Relaxed structures: P63/mmc Mg(10-11) on P-4m2 InGaP2(100) [zincblende (110)]

5 cells of Mg(10-11) on 4 of InGaP2(100), with [1-543] along [021]; the film is strained by +1.5% and −3.2% in the plane and +0.6% along its normal. The learned potential PET-MAD placed the film on the substrate, for up to three pairs of terminations. DFT then relaxed up to 6 Å on each side of the interface, with the rest of the substrate held and the rest of the film rigid, and the same atoms of each slab alone.

The interface (Ga24In24Mg50P48), relaxed in r2SCAN+rVV10:
146
Lattice="7.9693 5.7092 0 -7.9693 5.7092 0 0 0 48" pbc="T T F"
P -0.005 1.449 6.805
P -3.989 7.159 6.805
P -0.005 7.159 6.805
P 3.98 7.159 6.805
Ga -1.996 2.497 7.5
Ga 1.989 2.497 7.5
Ga -1.996 8.206 7.5
Ga 1.989 8.206 7.5
In 0.002 0.016 8.942
In -3.983 5.725 8.942
In 0.002 5.725 8.942
In 3.986 5.725 8.942
P -1.992 4.179 9.117
P 1.992 4.179 9.117
P -1.992 9.888 9.117
P 1.992 9.888 9.117
P 0.002 1.523 11.026
P -3.983 7.232 11.026
P 0.002 7.232 11.026
P 3.986 7.232 11.026
Ga -1.99 2.837 11.09
Ga 1.995 2.837 11.09
Ga -1.99 8.547 11.09
Ga 1.995 8.547 11.09
In 0 0 13.049
P -1.992 4.161 13.049
P 1.992 4.161 13.049
In -3.985 5.709 13.049
In 0 5.709 13.049
In 3.985 5.709 13.049
P -1.992 9.87 13.049
P 1.992 9.87 13.049
P 0 1.548 15.041
Ga -1.992 2.855 15.041
Ga 1.992 2.855 15.041
P -3.985 7.257 15.041
P 0 7.257 15.041
P 3.985 7.257 15.041
Ga -1.992 8.564 15.041
Ga 1.992 8.564 15.041
In 0 0 17.034
P -1.992 4.161 17.034
P 1.992 4.161 17.034
In -3.985 5.709 17.034
In 0 5.709 17.034
In 3.985 5.709 17.034
P -1.992 9.87 17.034
P 1.992 9.87 17.034
P 0 1.548 19.026
Ga -1.992 2.855 19.026
Ga 1.992 2.855 19.026
P -3.985 7.257 19.026
P 0 7.257 19.026
P 3.985 7.257 19.026
Ga -1.992 8.564 19.026
Ga 1.992 8.564 19.026
In 0 0 21.018
P -1.992 4.161 21.018
P 1.992 4.161 21.018
In -3.985 5.709 21.018
In 0 5.709 21.018
In 3.985 5.709 21.018
P -1.992 9.87 21.018
P 1.992 9.87 21.018
P 0 1.548 23.011
Ga -1.992 2.855 23.011
Ga 1.992 2.855 23.011
P -3.985 7.257 23.011
P 0 7.257 23.011
P 3.985 7.257 23.011
Ga -1.992 8.564 23.011
Ga 1.992 8.564 23.011
In -0.002 0.009 25.017
P -1.99 4.165 24.986
P 1.988 4.167 24.987
In -3.986 5.701 24.998
In 0.001 5.717 25.017
In 3.984 5.712 25.019
P -1.989 9.876 24.987
P 1.988 9.874 24.986
P -0.013 1.557 27.016
Ga -1.997 2.887 26.981
Ga 1.984 2.876 26.974
P -3.986 7.283 26.959
P 0.011 7.266 27.015
P 3.983 7.266 27.023
Ga -1.987 8.585 26.974
Ga 1.995 8.597 26.981
P 2.025 4.069 29.023
P -1.979 4.178 28.984
In -3.988 5.826 29.02
P -2.027 9.777 29.023
P 1.975 9.885 28.985
In -0.031 0.118 29.111
In 0.028 5.827 29.109
In 3.984 5.862 29.137
Mg 3.988 2.868 30.601
Mg 0.777 2.733 30.913
Mg -0.764 8.445 30.908
Mg -2.396 2.62 30.98
Mg 2.41 8.332 30.982
Mg -5.605 5.741 31.528
Mg -2.351 5.737 31.522
Mg 0.818 5.851 31.845
Mg 7.167 5.853 31.851
Mg 3.992 5.877 31.953
Mg -3.978 3.848 33.463
Mg -0.774 3.825 33.495
Mg 2.423 3.797 33.494
Mg -2.408 9.506 33.494
Mg 0.788 9.534 33.496
Mg -3.976 6.899 34.008
Mg 0.885 1.221 34.064
Mg -0.869 6.93 34.062
Mg 2.359 6.974 34.134
Mg 5.623 6.974 34.135
Mg -5.572 5.069 36.081
Mg -2.384 5.069 36.081
Mg 0.804 5.069 36.081
Mg 3.991 5.069 36.081
Mg -0.79 10.778 36.081
Mg -0.789 2.426 36.5
Mg 2.399 2.426 36.5
Mg -2.382 8.135 36.5
Mg 0.805 8.135 36.5
Mg 3.993 8.135 36.5
Mg 0.801 0.592 38.501
Mg -3.981 6.301 38.501
Mg -0.793 6.301 38.501
Mg 2.395 6.301 38.501
Mg 5.582 6.301 38.501
Mg -2.373 3.662 38.944
Mg 0.815 3.662 38.944
Mg 4.002 3.662 38.944
Mg -0.779 9.371 38.944
Mg 2.408 9.371 38.944
Mg -0.785 1.818 40.957
Mg 2.402 1.818 40.957
Mg -2.379 7.527 40.957
Mg 0.808 7.527 40.957
Mg 3.996 7.527 40.957
Mg -3.968 4.901 41.355
Mg -0.781 4.901 41.355
Mg 2.407 4.901 41.355
Mg 5.595 4.901 41.355
Mg 0.813 10.61 41.355

The strained slab of P63/mmc Mg(10-11) alone (Mg50), relaxed in r2SCAN+rVV10:
50
Lattice="7.9693 5.7092 0 -7.9693 5.7092 0 0 0 24" pbc="T T F"
Mg -2.384 2.598 6.9
Mg 0.804 2.598 6.901
Mg -3.978 8.308 6.901
Mg -0.79 8.308 6.901
Mg 2.398 8.307 6.901
Mg -5.571 5.69 7.27
Mg -2.383 5.69 7.27
Mg 0.805 5.69 7.27
Mg 3.993 5.69 7.27
Mg 7.18 5.69 7.27
Mg -3.977 3.867 9.292
Mg -0.789 3.866 9.292
Mg 2.398 3.866 9.293
Mg -2.383 9.576 9.293
Mg 0.805 9.576 9.292
Mg 0.805 1.224 9.752
Mg -3.976 6.933 9.752
Mg -0.789 6.933 9.752
Mg 2.399 6.933 9.751
Mg 5.587 6.933 9.751
Mg -5.571 5.104 11.79
Mg -2.384 5.104 11.79
Mg 0.804 5.104 11.79
Mg 3.992 5.104 11.79
Mg -0.79 10.813 11.79
Mg -0.788 2.46 12.21
Mg 2.4 2.46 12.21
Mg -2.382 8.17 12.21
Mg 0.806 8.17 12.21
Mg 3.994 8.17 12.21
Mg 0.801 0.627 14.21
Mg -3.98 6.336 14.21
Mg -0.793 6.336 14.21
Mg 2.395 6.336 14.21
Mg 5.583 6.336 14.21
Mg -2.373 3.697 14.654
Mg 0.815 3.697 14.654
Mg 4.003 3.697 14.654
Mg -0.779 9.406 14.654
Mg 2.409 9.406 14.654
Mg -0.785 1.853 16.666
Mg 2.403 1.853 16.666
Mg -2.379 7.562 16.666
Mg 0.809 7.562 16.666
Mg 3.997 7.562 16.666
Mg -3.968 4.936 17.064
Mg -0.78 4.936 17.064
Mg 2.407 4.936 17.064
Mg 5.595 4.936 17.064
Mg 0.814 10.645 17.064

The interface (Ga24In24Mg50P48), relaxed in r2SCAN+rVV10:
146
Lattice="7.9693 5.7092 0 -7.9693 5.7092 0 0 0 48" pbc="T T F"
P -1.998 3.951 6.939
P 1.987 3.951 6.939
P -1.998 9.66 6.939
P 1.987 9.66 6.939
In -3.991 5.305 7.505
In -0.006 5.305 7.505
In 3.978 5.305 7.505
In -0.006 11.014 7.505
Ga -1.99 2.845 9.049
Ga 1.994 2.845 9.049
Ga -1.99 8.554 9.049
Ga 1.994 8.554 9.049
P 0.001 1.534 9.078
P -3.984 7.243 9.078
P 0.001 7.243 9.078
P 3.986 7.243 9.078
P -1.993 4.134 11.078
P 1.992 4.134 11.078
In -3.984 5.697 11.11
In 0.001 5.697 11.11
In 3.986 5.697 11.11
P -1.993 9.843 11.078
P 1.992 9.843 11.078
In 0.001 11.406 11.11
P 0 1.548 13.079
Ga -1.992 2.855 13.079
Ga 1.992 2.855 13.079
P -3.985 7.257 13.079
P 0 7.257 13.079
P 3.985 7.257 13.079
Ga -1.992 8.564 13.079
Ga 1.992 8.564 13.079
In 0 0 15.072
P -1.992 4.161 15.072
P 1.992 4.161 15.072
In -3.985 5.709 15.072
In 0 5.709 15.072
In 3.985 5.709 15.072
P -1.992 9.87 15.072
P 1.992 9.87 15.072
P 0 1.548 17.064
Ga -1.992 2.855 17.064
Ga 1.992 2.855 17.064
P -3.985 7.257 17.064
P 0 7.257 17.064
P 3.985 7.257 17.064
Ga -1.992 8.564 17.064
Ga 1.992 8.564 17.064
In 0 0 19.056
P -1.992 4.161 19.056
P 1.992 4.161 19.056
In -3.985 5.709 19.056
In 0 5.709 19.056
In 3.985 5.709 19.056
P -1.992 9.87 19.056
P 1.992 9.87 19.056
P 0 1.548 21.049
Ga -1.992 2.855 21.049
Ga 1.992 2.855 21.049
P -3.985 7.257 21.049
P 0 7.257 21.049
P 3.985 7.257 21.049
Ga -1.992 8.564 21.049
Ga 1.992 8.564 21.049
In 0 0 23.041
P -1.992 4.161 23.041
P 1.992 4.161 23.041
In -3.985 5.709 23.041
In 0 5.709 23.041
In 3.985 5.709 23.041
P -1.992 9.87 23.041
P 1.992 9.87 23.041
Ga -1.993 2.827 25.002
Ga 1.998 2.842 25.008
Ga -1.991 8.574 25.023
Ga 1.985 8.556 25.011
P 0.008 1.539 25.055
P -3.974 7.251 25.051
P -0.008 7.25 25.052
P 3.974 7.25 25.054
P -1.993 4.1 26.993
P 1.994 4.144 26.979
In -3.966 5.689 27.042
In -0.015 5.683 27.039
P -1.99 9.921 26.97
P 1.989 9.866 26.979
In 0.02 0.048 27.104
In 3.961 5.746 27.091
Ga 2.08 2.981 29.033
Ga -1.985 8.694 28.986
Ga 1.916 8.687 29.025
Ga -2.008 2.983 29.081
P -3.939 7.199 29.102
P -0.034 7.204 29.089
P 0.011 1.415 29.291
P 3.964 7.129 29.261
Mg 6.028 5.474 30.701
Mg -6.689 5.346 30.868
Mg 2.81 5.34 30.881
Mg -3.505 5.376 30.92
Mg -0.36 5.386 30.929
Mg -3.541 8.447 31.428
Mg -0.336 8.45 31.418
Mg 1.191 2.747 31.577
Mg 2.905 8.448 31.55
Mg -1.928 2.845 31.741
Mg -0.367 0.828 33.432
Mg 4.472 6.541 33.427
Mg -5.165 6.574 33.407
Mg -1.94 6.586 33.4
Mg 1.293 6.579 33.407
Mg 2.896 3.945 33.876
Mg -3.583 3.978 33.923
Mg -0.295 3.983 33.928
Mg -1.931 9.644 33.867
Mg 1.206 9.652 33.874
Mg -1.936 2.111 35.943
Mg 1.252 2.111 35.943
Mg -3.53 7.82 35.943
Mg -0.342 7.82 35.943
Mg 2.846 7.82 35.943
Mg -5.122 5.176 36.362
Mg -1.934 5.176 36.362
Mg 1.254 5.176 36.362
Mg 4.441 5.176 36.362
Mg -0.34 10.886 36.362
Mg -3.532 3.343 38.363
Mg -0.345 3.343 38.363
Mg 2.843 3.343 38.363
Mg -1.939 9.052 38.363
Mg 1.249 9.052 38.363
Mg -6.707 6.413 38.807
Mg -3.519 6.413 38.807
Mg -0.331 6.413 38.807
Mg 2.857 6.413 38.807
Mg 6.044 6.413 38.807
Mg -5.119 4.569 40.819
Mg -1.931 4.569 40.819
Mg 1.257 4.569 40.819
Mg 4.444 4.569 40.819
Mg -0.337 10.278 40.819
Mg -0.333 1.943 41.217
Mg -5.114 7.652 41.217
Mg -1.926 7.652 41.217
Mg 1.261 7.652 41.217
Mg 4.449 7.652 41.217
